Relaxed structures: P21/m Bi2In4S9(100) on Fd-3m Ge(100)

1 cell of Bi2In4S9(100) on 4 of Ge(100), with [010] along [011]; the film is strained by +1.9% and −1.5% in the plane and −0.1% along its normal. The learned potential PET-MAD placed the film on the substrate, for up to three pairs of terminations. DFT then relaxed up to 6 Å on each side of the interface, with the rest of the substrate held and the rest of the film rigid, and the same atoms of each slab alone.

The interface (8 Bi, 64 Ge, 8 H, 16 In and 36 S atoms), relaxed in r2SCAN+rVV10:
132
Lattice="4.0008 0 0 0 16.0032 0 0 0 61.44" pbc="T T F"
H 1.194 2.016 6.647
H 1.194 6.016 6.647
H 1.194 10.017 6.647
H 1.194 14.018 6.647
H 2.812 2.007 6.652
H 2.812 6.008 6.652
H 2.812 10.009 6.652
H 2.812 14.01 6.652
Ge 0.005 2.009 7.591
Ge 0.005 6.01 7.591
Ge 0.005 10.011 7.591
Ge 0.005 14.011 7.591
Ge 0.003 0.008 8.969
Ge 0.003 4.009 8.969
Ge 0.003 8.01 8.969
Ge 0.003 12.011 8.969
Ge 2.004 0.005 10.378
Ge 2.004 4.005 10.378
Ge 2.004 8.006 10.378
Ge 2.004 12.007 10.378
Ge 2.001 2.005 11.799
Ge 2.001 6.005 11.799
Ge 2.001 10.006 11.799
Ge 2.001 14.007 11.799
Ge 0 2 13.215
Ge 0 6.001 13.215
Ge 0 10.002 13.215
Ge 0 14.003 13.215
Ge 0 0 14.63
Ge 0 4.001 14.63
Ge 0 8.002 14.63
Ge 0 12.002 14.63
Ge 2 0 16.044
Ge 2 4.001 16.044
Ge 2 8.002 16.044
Ge 2 12.002 16.044
Ge 2 2 17.459
Ge 2 6.001 17.459
Ge 2 10.002 17.459
Ge 2 14.003 17.459
Ge 0 2 18.873
Ge 0 6.001 18.873
Ge 0 10.002 18.873
Ge 0 14.003 18.873
Ge 0 0 20.288
Ge 0 4.001 20.288
Ge 0 8.002 20.288
Ge 0 12.002 20.288
Ge 2 0 21.702
Ge 2 4.001 21.702
Ge 2 8.002 21.702
Ge 2 12.002 21.702
Ge 2 2 23.117
Ge 2 6.001 23.117
Ge 2 10.002 23.117
Ge 2 14.003 23.117
Ge 0 2.063 24.518
Ge 0 9.95 24.529
Ge 0 6.034 24.553
Ge 0 13.963 24.555
Ge 4 0.042 25.858
Ge 3.999 4.032 25.996
Ge 4 7.997 26.026
Ge 4 11.928 25.977
Ge 2 0.048 27.271
Ge 1.999 4.271 27.441
Ge 2 11.618 27.428
Ge 1.999 7.995 27.473
Ge 1.996 13.89 28.326
Ge 1.999 2.094 28.637
Ge 2.007 6.108 29.119
Ge 1.995 9.845 29.165
S 3.999 1.982 30.014
S 1.995 14.518 30.511
In 3.996 13.817 31.828
In 1.998 1.764 32.399
S 3.994 11.441 32.414
S 3.997 15.909 33.163
In 1.993 11.158 34.017
S 1.997 8.611 34.059
S 1.996 13.404 35.228
In 3.996 14.943 35.482
Bi 3.993 3.066 35.559
S 1.993 4.837 35.933
Bi 3.998 8.255 35.868
S 1.995 0.876 35.953
S 3.997 10.822 36.047
S 1.996 8.783 38.003
S 3.994 2.779 38.15
S 3.997 14.728 38.082
Bi 1.991 11.355 38.161
Bi 1.998 0.472 38.537
In 1.993 4.617 38.585
S 3.994 6.192 38.689
In 4 8.316 40.001
S 3.997 10.89 39.971
S 1.996 4.042 41.095
S 3.996 0.739 41.158
S 1.995 13.612 41.19
S 1.999 8.167 41.604
In 3.995 12.735 42.374
In 3.996 2.927 42.475
In 1.996 15.829 42.656
In 1.998 6.023 42.768
S 3.998 10.588 43.533
S 3.997 5.135 43.947
S 1.995 2.006 43.975
S 3.997 14.715 44.042
In 1.996 10.425 45.139
S 1.997 7.853 45.17
S 1.997 12.559 46.438
In 3.998 14.134 46.547
Bi 3.997 2.274 46.602
Bi 0.001 7.401 46.988
S 1.999 15.979 46.992
S 1.995 4.022 47.053
S 3.996 9.971 47.133
S 1.996 7.93 49.07
S 3.996 1.904 49.172
S 3.996 13.946 49.2
Bi 1.989 10.486 49.264
Bi 1.996 15.72 49.551
In 1.994 3.841 49.667
S 3.995 5.393 49.786
In 3.997 7.54 51.116
S 3.994 10.082 51.072
S 1.999 2.848 51.966
S 1.995 7.218 52.713
In 2 4.869 53.407
In 3.998 1.876 53.863
S 2 0.61 54.497
S 0 4.291 54.794

The strained slab of P21/m Bi2In4S9(100) alone (8 Bi, 16 In and 36 S atoms), relaxed in r2SCAN+rVV10:
60
Lattice="4.0008 0 0 0 16.0032 0 0 0 38.4" pbc="T T F"
S 1.786 14.464 6.956
S 3.569 2.168 7.265
In 1.584 0.893 7.838
In 3.785 13.914 8.359
S 3.888 11.561 9.06
S 3.94 15.921 9.812
In 1.894 11.229 10.65
S 1.978 8.684 10.692
S 2.037 13.377 11.981
In 0.057 14.919 12.098
Bi 3.999 3.041 12.227
Bi 3.988 8.288 12.501
S 1.997 0.868 12.596
S 1.994 4.824 12.575
S 3.999 10.838 12.704
S 1.994 8.785 14.638
S 3.994 14.73 14.717
S 3.991 2.78 14.784
Bi 1.988 11.357 14.796
Bi 1.995 0.473 15.172
In 1.99 4.618 15.22
S 3.991 6.194 15.323
In 3.997 8.318 16.636
S 3.994 10.891 16.605
S 1.993 4.044 17.729
S 3.994 0.741 17.793
S 1.993 13.614 17.825
S 1.996 8.169 18.239
In 3.993 12.736 19.009
In 3.994 2.928 19.11
In 1.993 15.83 19.291
In 1.995 6.024 19.403
S 3.995 10.589 20.168
S 1.992 2.008 20.61
S 3.995 5.136 20.581
S 3.994 14.717 20.677
S 1.995 7.855 21.805
In 1.993 10.426 21.773
S 1.994 12.56 23.073
Bi 3.994 2.275 23.237
In 3.995 14.136 23.181
Bi 3.999 7.402 23.623
S 1.996 15.98 23.627
S 1.993 4.023 23.688
S 3.993 9.973 23.768
S 1.994 7.932 25.704
S 3.993 1.906 25.807
S 3.993 13.947 25.835
Bi 1.986 10.488 25.899
Bi 1.993 15.721 26.185
In 1.991 3.843 26.302
S 3.992 5.395 26.421
S 3.991 10.083 27.707
In 3.994 7.542 27.75
S 1.996 2.849 28.601
S 1.992 7.22 29.348
In 1.997 4.871 30.042
In 3.995 1.877 30.497
S 1.997 0.612 31.131
S 3.998 4.293 31.429
